Relaxed crystal structures

Sc2Au2In (P42/mnm), relaxed in r2SCAN:
{"group": "P4_2/mnm", "cell": {"a": 7.632, "c": 6.935}, "sites": [["Sc", "4f", 0.1537, 0.1537, 0], ["Sc", "4g", 0.3208, 0.6792, 0], ["Au", "8j", 0.3688, 0.3688, 0.2242], ["In", "4d", 0, 0.5, 0.25]]}

Lu2Ag2In (P4/mbm), relaxed in r2SCAN:
{"group": "P4/mbm", "cell": {"a": 7.698, "c": 3.792}, "sites": [["Lu", "4g", 0.1694, 0.6694, 0], ["Ag", "4h", 0.3715, 0.8715, 0.5], ["In", "2b", 0, 0, 0.5]]}

La2Cu2Al (P4/mbm), relaxed in r2SCAN:
{"group": "P4/mbm", "cell": {"a": 7.626, "c": 3.989}, "sites": [["La", "4g", 0.1834, 0.6834, 0], ["Cu", "4h", 0.3826, 0.8826, 0.5], ["Al", "2b", 0, 0, 0.5]]}

Lu2Ag2Tl (P4/mbm), relaxed in r2SCAN:
{"group": "P4/mbm", "cell": {"a": 7.792, "c": 3.743}, "sites": [["Lu", "4g", 0.1688, 0.6688, 0], ["Ag", "4h", 0.3732, 0.8732, 0.5], ["Tl", "2b", 0, 0, 0.5]]}

Lu2Ag2Al (P4/mbm), relaxed in r2SCAN:
{"group": "P4/mbm", "cell": {"a": 7.434, "c": 3.905}, "sites": [["Lu", "4g", 0.1718, 0.6718, 0], ["Ag", "4h", 0.3684, 0.8684, 0.5], ["Al", "2b", 0, 0, 0.5]]}

La2Cu2Ga (P4/mbm), relaxed in r2SCAN:
{"group": "P4/mbm", "cell": {"a": 7.61, "c": 3.961}, "sites": [["La", "4g", 0.1858, 0.6858, 0], ["Cu", "4h", 0.3854, 0.8854, 0.5], ["Ga", "2b", 0, 0, 0.5]]}
